Relaxed structures: HfTiRh6

One point defect at a time was put into HfTiRh6: Rh-on-Ti antisite; Hf vacancy; Ti-on-Hf antisite. The perfect cell has 32 atoms. Its lattice was held, and the atoms relaxed.

HfTiRh6 (P4/mmm), relaxed in r2SCAN+rVV10+SOC:
{"group": "P4/mmm", "cell": {"a": 5.467, "c": 3.841}, "sites": [["Hf", "1a", 0, 0, 0], ["Rh", "2f", 0, 0.5, 0], ["Rh", "4k", 0.2556, 0.2556, 0.5], ["Ti", "1c", 0.5, 0.5, 0]]}

A neutral Rh-on-Ti antisite in HfTiRh6 (P4/mmm), 32-atom cell, relaxed in r2SCAN:
{"group": "I4/mmm", "cell": {"a": 7.756, "c": 15.414}, "sites": [["Hf", "4c", 0, 0.5, 0], ["Hf", "4d", 0, 0.5, 0.25], ["Rh", "2a", 0, 0, 0], ["Rh", "8f", 0.25, 0.25, 0.25], ["Rh", "8h", 0.2471, 0.2471, 0], ["Rh", "16n", 0, 0.2422, 0.1247], ["Rh", "16n", 0, 0.2441, 0.3753], ["Ti", "2b", 0, 0, 0.5], ["Ti", "4e", 0, 0, 0.2523]]}

A neutral Rh-on-Ti antisite in HfTiRh6 (P4/mmm), 32-atom cell, relaxed in PBEsol:
{"group": "I4/mmm", "cell": {"a": 7.715, "c": 15.325}, "sites": [["Hf", "4c", 0, 0.5, 0], ["Hf", "4d", 0, 0.5, 0.25], ["Rh", "2a", 0, 0, 0], ["Rh", "8f", 0.25, 0.25, 0.25], ["Rh", "8h", 0.2472, 0.2472, 0], ["Rh", "16n", 0, 0.2421, 0.1246], ["Rh", "16n", 0, 0.2441, 0.3753], ["Ti", "2b", 0, 0, 0.5], ["Ti", "4e", 0, 0, 0.2522]]}

A neutral Rh-on-Ti antisite in HfTiRh6 (P4/mmm), 32-atom cell, relaxed in r2SCAN+rVV10+SOC:
{"group": "I4/mmm", "cell": {"a": 7.731, "c": 15.364}, "sites": [["Hf", "4c", 0, 0.5, 0], ["Hf", "4d", 0, 0.5, 0.25], ["Rh", "2a", 0, 0, 0], ["Rh", "8f", 0.25, 0.25, 0.25], ["Rh", "8h", 0.2471, 0.2471, 0], ["Rh", "16n", 0, 0.2424, 0.1247], ["Rh", "16n", 0, 0.2443, 0.3753], ["Ti", "2b", 0, 0, 0.5], ["Ti", "4e", 0, 0, 0.2522]]}

A neutral Hf vacancy in HfTiRh6 (P4/mmm), 32-atom cell, relaxed in r2SCAN:
{"group": "I4/mmm", "cell": {"a": 7.756, "c": 15.414}, "sites": [["Hf", "2b", 0, 0, 0.5], ["Hf", "4e", 0, 0, 0.2514], ["Rh", "8f", 0.25, 0.25, 0.25], ["Rh", "8h", 0.2422, 0.2422, 0], ["Rh", "16n", 0, 0.2512, 0.1227], ["Rh", "16n", 0, 0.2571, 0.3755], ["Ti", "4c", 0, 0.5, 0], ["Ti", "4d", 0, 0.5, 0.25]]}

A neutral Hf vacancy in HfTiRh6 (P4/mmm), 32-atom cell, relaxed in PBEsol:
{"group": "I4/mmm", "cell": {"a": 7.715, "c": 15.325}, "sites": [["Hf", "2b", 0, 0, 0.5], ["Hf", "4e", 0, 0, 0.2514], ["Rh", "8f", 0.25, 0.25, 0.25], ["Rh", "8h", 0.2419, 0.2419, 0], ["Rh", "16n", 0, 0.2509, 0.1226], ["Rh", "16n", 0, 0.2572, 0.3755], ["Ti", "4c", 0, 0.5, 0], ["Ti", "4d", 0, 0.5, 0.25]]}

A neutral Hf vacancy in HfTiRh6 (P4/mmm), 32-atom cell, relaxed in r2SCAN+rVV10+SOC:
{"group": "I4/mmm", "cell": {"a": 7.731, "c": 15.364}, "sites": [["Hf", "2b", 0, 0, 0.5], ["Hf", "4e", 0, 0, 0.2515], ["Rh", "8f", 0.25, 0.25, 0.25], ["Rh", "8h", 0.2419, 0.2419, 0], ["Rh", "16n", 0, 0.2506, 0.1226], ["Rh", "16n", 0, 0.257, 0.3755], ["Ti", "4c", 0, 0.5, 0], ["Ti", "4d", 0, 0.5, 0.25]]}

A neutral Ti-on-Hf antisite in HfTiRh6 (P4/mmm), 32-atom cell, relaxed in r2SCAN:
{"group": "I4/mmm", "cell": {"a": 7.756, "c": 15.414}, "sites": [["Hf", "2b", 0, 0, 0.5], ["Hf", "4e", 0, 0, 0.2512], ["Rh", "8f", 0.25, 0.25, 0.25], ["Rh", "8h", 0.2462, 0.2462, 0], ["Rh", "16n", 0, 0.2517, 0.1235], ["Rh", "16n", 0, 0.2572, 0.3756], ["Ti", "2a", 0, 0, 0], ["Ti", "4c", 0, 0.5, 0], ["Ti", "4d", 0, 0.5, 0.25]]}

A neutral Ti-on-Hf antisite in HfTiRh6 (P4/mmm), 32-atom cell, relaxed in PBEsol:
{"group": "I4/mmm", "cell": {"a": 7.715, "c": 15.325}, "sites": [["Hf", "2b", 0, 0, 0.5], ["Hf", "4e", 0, 0, 0.2511], ["Rh", "8f", 0.25, 0.25, 0.25], ["Rh", "8h", 0.2462, 0.2462, 0], ["Rh", "16n", 0, 0.2519, 0.1235], ["Rh", "16n", 0, 0.2573, 0.3755], ["Ti", "2a", 0, 0, 0], ["Ti", "4c", 0, 0.5, 0], ["Ti", "4d", 0, 0.5, 0.25]]}

A neutral Ti-on-Hf antisite in HfTiRh6 (P4/mmm), 32-atom cell, relaxed in r2SCAN+rVV10+SOC:
{"group": "I4/mmm", "cell": {"a": 7.731, "c": 15.364}, "sites": [["Hf", "2b", 0, 0, 0.5], ["Hf", "4e", 0, 0, 0.2512], ["Rh", "8f", 0.25, 0.25, 0.25], ["Rh", "8h", 0.2463, 0.2463, 0], ["Rh", "16n", 0, 0.2516, 0.1235], ["Rh", "16n", 0, 0.2569, 0.3756], ["Ti", "2a", 0, 0, 0], ["Ti", "4c", 0, 0.5, 0], ["Ti", "4d", 0, 0.5, 0.25]]}
